Relaxed structures from a DFT study of In at the Σ13 (320)[001] symmetric tilt grain boundary in fcc Cu

They can include metastable forms and reference structures, such as a clean host or a free molecule. Learned potentials proposed many of the starting structures, and made any amorphous part.

A periodic cell (Cu149In), relaxed in r2SCAN with the first 24 atoms held:
150
Lattice="5.3635 6.4461 0 -5.3635 6.4461 0 0 0 25.2424" pbc="T T T"
Cu -1.787 2.502 0
Cu 1.788 2.502 0
Cu -3.575 6.273 0
Cu 0 6.273 0
Cu 3.576 6.273 0
Cu 0 8.948 0
Cu -1.787 4.928 1.133
Cu 1.788 4.928 1.133
Cu 0 11.374 1.133
Cu 0 1.008 1.271
Cu -1.787 7.453 1.271
Cu 1.788 7.454 1.271
Cu 0 3.432 1.736
Cu -1.787 9.878 1.736
Cu 1.788 9.878 1.736
Cu 0 3.432 23.506
Cu -1.787 9.878 23.506
Cu 1.788 9.878 23.506
Cu 0 1.008 23.971
Cu -1.787 7.453 23.971
Cu 1.788 7.454 23.971
Cu -1.787 4.928 24.109
Cu 1.788 4.928 24.109
Cu 0 11.374 24.109
Cu -3.576 5.952 2.446
Cu 0.001 5.955 2.444
Cu 3.575 5.955 2.444
Cu -3.576 8.452 2.706
Cu -0.001 8.453 2.708
Cu 3.577 8.453 2.708
Cu -1.785 4.43 3.43
Cu 1.788 4.432 3.43
Cu -0.002 10.876 3.43
Cu 0.002 0.512 3.805
Cu -1.79 6.958 3.804
Cu 1.788 6.962 3.806
Cu 0.004 2.963 4.269
Cu -1.792 9.409 4.269
Cu 1.788 9.409 4.266
Cu -3.574 5.44 4.872
Cu 0.001 5.45 4.868
Cu 3.576 5.45 4.869
Cu -3.576 7.939 5.245
Cu -0.007 7.943 5.244
Cu 3.583 7.944 5.244
Cu -1.781 3.953 5.835
Cu 1.788 3.96 5.837
Cu -0.006 10.399 5.835
Cu -5.357 6.438 6.294
Cu -1.794 6.438 6.294
Cu 1.788 6.452 6.292
Cu 0.012 2.483 6.742
Cu -1.8 8.929 6.743
Cu 1.788 8.93 6.723
Cu -3.575 4.928 7.342
Cu 0.005 4.954 7.33
Cu 3.571 4.954 7.33
Cu -3.576 7.426 7.723
Cu -0.019 7.441 7.715
Cu 3.593 7.441 7.715
Cu -1.765 3.477 8.287
Cu 1.788 3.481 8.302
Cu -0.022 9.923 8.287
Cu -1.796 5.914 8.79
Cu 1.788 5.953 8.775
Cu 0.008 12.359 8.791
Cu 1.788 8.464 9.106
Cu 0.027 2.003 9.17
Cu -1.816 8.45 9.17
Cu 0.057 4.474 9.85
Cu -3.575 4.423 9.888
Cu 3.518 4.473 9.851
Cu -3.576 6.921 10.174
Cu -0.023 6.93 10.153
Cu 3.599 6.928 10.152
Cu -1.656 3.086 10.761
Cu -0.131 9.532 10.76
Cu 1.786 2.984 10.879
Cu -1.79 5.44 11.345
Cu 0.003 11.885 11.345
Cu 1.787 5.389 11.369
Cu -0.015 1.497 11.502
Cu -1.774 7.945 11.501
In 1.788 8.133 11.619
Cu -0.021 3.88 12.641
Cu -3.575 6.648 12.636
Cu -1.77 10.326 12.64
Cu -0.028 6.495 12.676
Cu 3.603 6.494 12.676
Cu 1.789 10.533 12.687
Cu -0.027 1.474 13.777
Cu -1.76 7.921 13.777
Cu 1.787 5.291 13.915
Cu -1.815 5.387 13.934
Cu 0.028 11.834 13.934
Cu 1.787 7.712 13.978
Cu -1.849 2.935 14.38
Cu 1.788 2.917 14.38
Cu 0.063 9.382 14.379
Cu 3.641 6.836 15.15
Cu -3.575 6.886 15.095
Cu -0.065 6.836 15.15
Cu -0.026 4.35 15.346
Cu 3.601 4.351 15.345
Cu -3.575 4.384 15.401
Cu 0.005 1.952 16.09
Cu -1.791 8.398 16.09
Cu 1.789 8.408 16.165
Cu 1.788 5.878 16.437
Cu -1.818 5.863 16.495
Cu 0.031 12.31 16.495
Cu -1.78 3.422 16.941
Cu 1.788 3.434 16.914
Cu -0.008 9.869 16.941
Cu -3.575 7.395 17.536
Cu -0.012 7.394 17.552
Cu 3.588 7.394 17.552
Cu -3.576 4.884 17.934
Cu 0.005 4.903 17.892
Cu 3.57 4.904 17.892
Cu 0.009 2.448 18.503
Cu -1.795 8.895 18.503
Cu 1.788 8.893 18.538
Cu 1.788 6.408 18.945
Cu -1.792 6.406 18.965
Cu 0.005 12.852 18.965
Cu -1.776 3.921 19.408
Cu 1.788 3.924 19.395
Cu -0.012 10.367 19.408
Cu -3.575 7.914 20.006
Cu -0.004 7.916 20.01
Cu 3.581 7.916 20.01
Cu -3.576 5.417 20.383
Cu 0.004 5.422 20.368
Cu 3.572 5.422 20.369
Cu 0.005 2.942 20.975
Cu -1.793 9.389 20.975
Cu 1.788 9.392 20.984
Cu 0.001 0.495 21.444
Cu -1.788 6.942 21.444
Cu 1.788 6.943 21.437
Cu -1.783 4.416 21.813
Cu 1.788 4.418 21.81
Cu -0.005 10.863 21.813
Cu -3.575 8.443 22.539
Cu 0 8.444 22.539
Cu 3.576 8.444 22.538
Cu -3.576 5.946 22.8
Cu 0.002 5.947 22.796
Cu 3.574 5.947 22.797

A slab (Cu149In), relaxed in r2SCAN with the first 24 atoms held:
150
Lattice="5.3635 6.4461 0 -5.3635 6.4461 0 0 0 37.28" pbc="T T F"
Cu 0.001 3.443 16.398
Cu -1.787 9.889 16.398
Cu 1.788 9.889 16.398
Cu 0.001 1.024 16.873
Cu -1.787 7.47 16.873
Cu 1.788 7.47 16.873
Cu -1.787 4.942 17.011
Cu 1.788 4.942 17.011
Cu 0.001 11.388 17.011
Cu -1.787 2.52 18.138
Cu 1.788 2.519 18.138
Cu -3.575 6.287 18.144
Cu 0.001 6.287 18.144
Cu 3.576 6.287 18.144
Cu 0.001 8.966 18.138
Cu -1.787 4.937 19.281
Cu 1.788 4.937 19.281
Cu 0.001 11.383 19.281
Cu 0.001 1.023 19.424
Cu -1.787 7.469 19.424
Cu 1.788 7.469 19.424
Cu 0.001 3.444 19.907
Cu -1.787 9.89 19.907
Cu 1.788 9.89 19.907
Cu 0.002 1.495 6.511
Cu -1.786 7.942 6.512
Cu 1.79 7.942 6.511
Cu -1.786 5.474 6.941
Cu 1.79 5.474 6.941
Cu 0.002 11.92 6.941
Cu -1.785 2.986 7.361
Cu 1.789 2.986 7.361
Cu 0.002 9.432 7.361
Cu -3.574 6.943 7.83
Cu 0.002 6.944 7.831
Cu 3.578 6.943 7.83
Cu -3.573 4.456 8.284
Cu 0.002 4.456 8.284
Cu 3.578 4.455 8.284
Cu 0.002 2.005 8.867
Cu -1.786 8.452 8.868
Cu 1.79 8.451 8.867
Cu -1.786 5.961 9.348
Cu 1.79 5.961 9.349
Cu 0.002 12.407 9.349
Cu -1.786 3.484 9.825
Cu 1.789 3.485 9.825
Cu 0.002 9.931 9.826
Cu -3.574 7.449 10.348
Cu 0.002 7.449 10.349
Cu 3.577 7.449 10.348
Cu -3.574 4.963 10.799
Cu 0.001 4.963 10.799
Cu 3.577 4.962 10.799
Cu 0.001 2.487 11.334
Cu -1.787 8.933 11.334
Cu 1.789 8.933 11.334
Cu 0.001 0.013 11.825
Cu -1.787 6.459 11.825
Cu 1.789 6.459 11.825
Cu -1.787 3.963 12.285
Cu 1.789 3.963 12.285
Cu 0.001 10.409 12.285
Cu -3.575 7.951 12.85
Cu 0.001 7.95 12.851
Cu 3.577 7.951 12.851
Cu -3.575 5.461 13.26
Cu 0.001 5.461 13.26
Cu 3.577 5.461 13.26
Cu 0.001 2.971 13.834
Cu -1.787 9.418 13.834
Cu 1.789 9.418 13.834
Cu 0.001 0.527 14.321
Cu -1.787 6.973 14.32
Cu 1.789 6.973 14.32
Cu -1.786 4.44 14.703
Cu 1.789 4.44 14.703
Cu 0.001 10.886 14.703
Cu -3.575 8.463 15.411
Cu 0.001 8.463 15.411
Cu 3.576 8.463 15.412
Cu -3.575 5.968 15.691
Cu 0.001 5.968 15.691
Cu 3.576 5.968 15.692
Cu -3.574 5.97 20.596
Cu 0 5.97 20.597
Cu 3.576 5.97 20.595
Cu -3.574 8.464 20.882
Cu 0.001 8.465 20.878
Cu 3.576 8.464 20.883
Cu -1.787 4.443 21.592
Cu 1.789 4.443 21.592
Cu 0.001 10.89 21.594
Cu 0.001 0.529 21.972
Cu -1.787 6.975 21.975
Cu 1.789 6.975 21.975
Cu 0.001 2.974 22.459
Cu -1.787 9.421 22.46
Cu 1.789 9.421 22.46
Cu -3.573 5.466 23.027
Cu 0.002 5.466 23.029
Cu 3.576 5.466 23.027
Cu -3.574 7.955 23.441
Cu 0.002 7.958 23.434
Cu 3.577 7.955 23.441
Cu -1.786 3.967 24.012
Cu 1.789 3.967 24.013
Cu 0.002 10.415 24.017
Cu 0.001 0.018 24.468
Cu -1.786 6.464 24.474
Cu 1.79 6.464 24.474
Cu 0.001 2.491 24.958
Cu -1.788 8.937 24.961
Cu 1.792 8.937 24.962
Cu -3.572 4.97 25.486
Cu 0.002 4.97 25.49
Cu 3.575 4.97 25.487
Cu -3.574 7.458 25.943
Cu 0.002 7.46 25.93
Cu 3.577 7.459 25.943
Cu -1.784 3.485 26.481
Cu 1.787 3.484 26.482
Cu 0.002 9.925 26.479
Cu 0.002 12.411 26.95
Cu -1.785 5.969 26.963
Cu 1.789 5.968 26.963
Cu 0.002 2.011 27.437
Cu -1.785 8.453 27.444
Cu 1.79 8.453 27.445
Cu -3.579 4.475 27.947
Cu 3.584 4.474 27.948
Cu 0.003 4.494 27.96
Cu -3.577 6.974 28.412
Cu 0.004 6.981 28.413
Cu 3.581 6.973 28.412
Cu -1.775 2.99 28.986
Cu 1.779 2.988 28.99
Cu 0.005 9.421 29.003
Cu -1.785 5.467 29.468
Cu 1.791 5.465 29.469
Cu 0.004 11.907 29.466
Cu 0 1.5 29.908
Cu -1.82 7.983 29.911
Cu 1.829 7.984 29.914
Cu 0.001 3.959 30.366
Cu -1.789 10.444 30.354
Cu 1.798 10.447 30.355
Cu -3.574 6.479 30.779
Cu 3.58 6.473 30.78
In 0.004 6.534 31.216

A slab (Cu149In), relaxed in r2SCAN with the first 24 atoms held:
150
Lattice="5.3635 6.4461 0 -5.3635 6.4461 0 0 0 37.28" pbc="T T F"
Cu 0.001 3.443 16.398
Cu -1.787 9.889 16.398
Cu 1.788 9.889 16.398
Cu 0.001 1.024 16.873
Cu -1.787 7.47 16.873
Cu 1.788 7.47 16.873
Cu -1.787 4.942 17.011
Cu 1.788 4.942 17.011
Cu 0.001 11.388 17.011
Cu -1.787 2.52 18.138
Cu 1.788 2.519 18.138
Cu -3.575 6.287 18.144
Cu 0.001 6.287 18.144
Cu 3.576 6.287 18.144
Cu 0.001 8.966 18.138
Cu -1.787 4.937 19.281
Cu 1.788 4.937 19.281
Cu 0.001 11.383 19.281
Cu 0.001 1.023 19.424
Cu -1.787 7.469 19.424
Cu 1.788 7.469 19.424
Cu 0.001 3.444 19.907
Cu -1.787 9.89 19.907
Cu 1.788 9.89 19.907
Cu 0.003 1.497 6.511
Cu -1.785 7.943 6.51
Cu 1.79 7.944 6.51
Cu -1.785 5.475 6.938
Cu 1.79 5.475 6.939
Cu 0.002 11.921 6.939
Cu -1.785 2.987 7.36
Cu 1.79 2.987 7.359
Cu 0.002 9.433 7.359
Cu -3.573 6.944 7.829
Cu 0.003 6.945 7.829
Cu 3.578 6.944 7.829
Cu -3.573 4.456 8.28
Cu 0.002 4.456 8.282
Cu 3.578 4.456 8.282
Cu 0.003 2.006 8.866
Cu -1.785 8.452 8.866
Cu 1.79 8.452 8.866
Cu -1.785 5.961 9.346
Cu 1.79 5.961 9.347
Cu 0.002 12.407 9.346
Cu -1.786 3.485 9.825
Cu 1.79 3.485 9.824
Cu 0.002 9.931 9.824
Cu -3.574 7.449 10.347
Cu 0.002 7.449 10.347
Cu 3.577 7.449 10.347
Cu -3.574 4.963 10.796
Cu 0.002 4.962 10.797
Cu 3.578 4.963 10.797
Cu 0.002 2.487 11.333
Cu -1.786 8.933 11.333
Cu 1.789 8.933 11.332
Cu 0.001 0.013 11.823
Cu -1.786 6.459 11.823
Cu 1.789 6.459 11.824
Cu -1.787 3.963 12.285
Cu 1.79 3.963 12.284
Cu 0.001 10.409 12.285
Cu 0.002 7.95 12.85
Cu -3.574 7.95 12.85
Cu 3.577 7.951 12.85
Cu -3.574 5.46 13.258
Cu 0.002 5.461 13.259
Cu 3.577 5.46 13.259
Cu 0.002 2.972 13.834
Cu -1.786 9.418 13.834
Cu 1.789 9.417 13.833
Cu 0.001 0.527 14.32
Cu -1.786 6.972 14.319
Cu 1.789 6.972 14.32
Cu -1.786 4.44 14.704
Cu 1.79 4.44 14.703
Cu 0.001 10.886 14.704
Cu -3.575 8.463 15.412
Cu 0.001 8.463 15.41
Cu 3.576 8.463 15.411
Cu -3.575 5.968 15.69
Cu 0.001 5.968 15.691
Cu 3.577 5.968 15.691
Cu -3.575 5.97 20.593
Cu 0 5.97 20.596
Cu 3.576 5.97 20.595
Cu -3.575 8.464 20.886
Cu 0.001 8.465 20.883
Cu 3.576 8.465 20.882
Cu -1.787 4.444 21.593
Cu 1.788 4.445 21.594
Cu 0 10.891 21.593
Cu 0 0.531 21.973
Cu -1.787 6.977 21.973
Cu 1.788 6.977 21.973
Cu 0.001 2.977 22.459
Cu -1.788 9.423 22.459
Cu 1.788 9.423 22.463
Cu -3.574 5.47 23.02
Cu 0.002 5.467 23.028
Cu 3.576 5.467 23.027
Cu -3.574 7.957 23.446
Cu 0.001 7.957 23.442
Cu 3.577 7.958 23.442
Cu -1.786 3.971 24.015
Cu 1.789 3.97 24.019
Cu 0.001 10.417 24.014
Cu 0.001 0.021 24.472
Cu -1.786 6.467 24.472
Cu 1.789 6.467 24.471
Cu 0.001 2.496 24.959
Cu -1.786 8.942 24.959
Cu 1.789 8.939 24.964
Cu -3.575 4.974 25.475
Cu 0 4.973 25.488
Cu 3.578 4.973 25.488
Cu -3.575 7.461 25.945
Cu 0.002 7.461 25.945
Cu 3.577 7.46 25.945
Cu -1.79 3.487 26.481
Cu 1.789 3.485 26.49
Cu 0.005 9.933 26.481
Cu -1.79 5.97 26.959
Cu 1.789 5.967 26.955
Cu 0.005 12.417 26.958
Cu 0.001 2.012 27.438
Cu -1.786 8.458 27.438
Cu 1.789 8.462 27.444
Cu -3.574 4.49 27.952
Cu -0.004 4.481 27.952
Cu 3.583 4.481 27.952
Cu -3.573 6.988 28.415
Cu 0.006 6.979 28.41
Cu 3.573 6.979 28.41
Cu -1.797 2.991 28.985
Cu 1.79 2.983 29.015
Cu 0.014 9.437 28.984
Cu -1.791 5.499 29.466
Cu 1.79 5.456 29.467
Cu 0.008 11.945 29.466
Cu -0.018 1.539 29.908
Cu 1.79 7.92 29.92
Cu -1.765 7.985 29.908
Cu -0.016 4.009 30.354
Cu -1.767 10.454 30.354
Cu -0.001 6.477 30.778
Cu 3.58 6.477 30.778
Cu -3.573 6.581 30.797
In 1.79 10.381 30.861

A slab (Cu150In), relaxed in r2SCAN with the first 24 atoms held:
151
Lattice="5.3635 6.4461 0 -5.3635 6.4461 0 0 0 37.28" pbc="T T F"
Cu 0.001 3.443 16.398
Cu -1.787 9.889 16.398
Cu 1.788 9.889 16.398
Cu 0.001 1.024 16.873
Cu -1.787 7.47 16.873
Cu 1.788 7.47 16.873
Cu -1.787 4.942 17.011
Cu 1.788 4.942 17.011
Cu 0.001 11.388 17.011
Cu -1.787 2.52 18.138
Cu 1.788 2.519 18.138
Cu -3.575 6.287 18.144
Cu 0.001 6.287 18.144
Cu 3.576 6.287 18.144
Cu 0.001 8.966 18.138
Cu -1.787 4.937 19.281
Cu 1.788 4.937 19.281
Cu 0.001 11.383 19.281
Cu 0.001 1.023 19.424
Cu -1.787 7.469 19.424
Cu 1.788 7.469 19.424
Cu 0.001 3.444 19.907
Cu -1.787 9.89 19.907
Cu 1.788 9.89 19.907
In -1.785 10.473 5.626
Cu -0.004 1.484 6.491
Cu -1.786 7.932 6.468
Cu 1.796 7.93 6.491
Cu -1.786 5.476 6.939
Cu 1.745 5.483 6.907
Cu 0.046 11.929 6.908
Cu 1.751 2.985 7.328
Cu 0.041 9.431 7.328
Cu -1.786 2.979 7.36
Cu 3.578 6.94 7.82
Cu -3.563 6.955 7.832
Cu -0.008 6.955 7.832
Cu -3.56 4.46 8.292
Cu -0.011 4.461 8.292
Cu 3.578 4.487 8.36
Cu -0.003 1.998 8.86
Cu 1.795 8.444 8.86
Cu -1.786 8.461 8.868
Cu -1.786 5.97 9.347
Cu 1.779 5.965 9.347
Cu 0.012 12.411 9.347
Cu -1.786 3.481 9.826
Cu 1.781 3.485 9.812
Cu 0.009 9.931 9.812
Cu 3.577 7.441 10.348
Cu -3.573 7.454 10.347
Cu 0 7.454 10.347
Cu -3.569 4.965 10.8
Cu -0.003 4.966 10.8
Cu 3.577 4.967 10.821
Cu 0 2.485 11.33
Cu -1.787 8.935 11.336
Cu 1.79 8.931 11.33
Cu 0.005 0.011 11.829
Cu -1.786 6.464 11.822
Cu 1.785 6.457 11.829
Cu -1.787 3.963 12.286
Cu 1.787 3.963 12.277
Cu 0.003 10.409 12.277
Cu 3.577 7.95 12.846
Cu -3.576 7.952 12.851
Cu 0.003 7.952 12.851
Cu -3.57 5.461 13.262
Cu -0.003 5.461 13.262
Cu 3.577 5.465 13.273
Cu 0 2.972 13.832
Cu -1.786 9.42 13.837
Cu 1.79 9.418 13.831
Cu 0.001 0.528 14.323
Cu -1.788 6.975 14.319
Cu 1.789 6.973 14.323
Cu -1.787 4.439 14.706
Cu 1.787 4.441 14.7
Cu 0.003 10.888 14.7
Cu -3.575 8.465 15.411
Cu 0 8.464 15.411
Cu 3.576 8.463 15.408
Cu -3.575 5.969 15.692
Cu -0.001 5.968 15.692
Cu 3.576 5.969 15.698
Cu -3.575 5.969 20.596
Cu 0 5.969 20.596
Cu 3.576 5.969 20.597
Cu -3.575 8.464 20.884
Cu 0.001 8.464 20.885
Cu 3.576 8.464 20.882
Cu -1.787 4.443 21.593
Cu 1.789 4.444 21.594
Cu 0.001 10.889 21.593
Cu 0.001 0.529 21.972
Cu -1.787 6.975 21.972
Cu 1.789 6.975 21.971
Cu 0.001 2.975 22.46
Cu -1.787 9.42 22.46
Cu 1.789 9.421 22.459
Cu -3.574 5.464 23.027
Cu 0.001 5.465 23.027
Cu 3.577 5.465 23.029
Cu -3.574 7.954 23.444
Cu 0.002 7.954 23.444
Cu 3.577 7.955 23.443
Cu -1.787 3.967 24.016
Cu 1.789 3.967 24.017
Cu 0.001 10.413 24.017
Cu 0.001 0.017 24.469
Cu -1.787 6.463 24.469
Cu 1.789 6.463 24.469
Cu 0.001 2.49 24.96
Cu -1.787 8.935 24.96
Cu 1.789 8.936 24.959
Cu -3.575 4.968 25.486
Cu 0.001 4.968 25.486
Cu 3.577 4.968 25.488
Cu -3.574 7.456 25.946
Cu 0.001 7.456 25.945
Cu 3.577 7.457 25.946
Cu -1.786 3.48 26.482
Cu 1.789 3.481 26.483
Cu 0.001 9.927 26.483
Cu -1.787 5.965 26.953
Cu 1.79 5.965 26.953
Cu 0.002 12.412 26.953
Cu 0.002 2.007 27.442
Cu -1.786 8.453 27.442
Cu 1.789 8.453 27.442
Cu -3.574 4.477 27.95
Cu 0.002 4.478 27.95
Cu 3.578 4.478 27.951
Cu -3.573 6.975 28.417
Cu 0.002 6.975 28.416
Cu 3.578 6.975 28.416
Cu -1.785 2.978 28.999
Cu 1.791 2.979 29
Cu 0.002 9.425 28.999
Cu -1.786 5.464 29.464
Cu 1.79 5.464 29.464
Cu 0.003 11.91 29.464
Cu 0.003 1.512 29.916
Cu -1.786 7.958 29.917
Cu 1.79 7.958 29.916
Cu 0.002 3.993 30.352
Cu -1.785 10.44 30.354
Cu 1.79 10.439 30.353
Cu -3.573 6.472 30.773
Cu 0.002 6.472 30.772
Cu 3.578 6.473 30.771
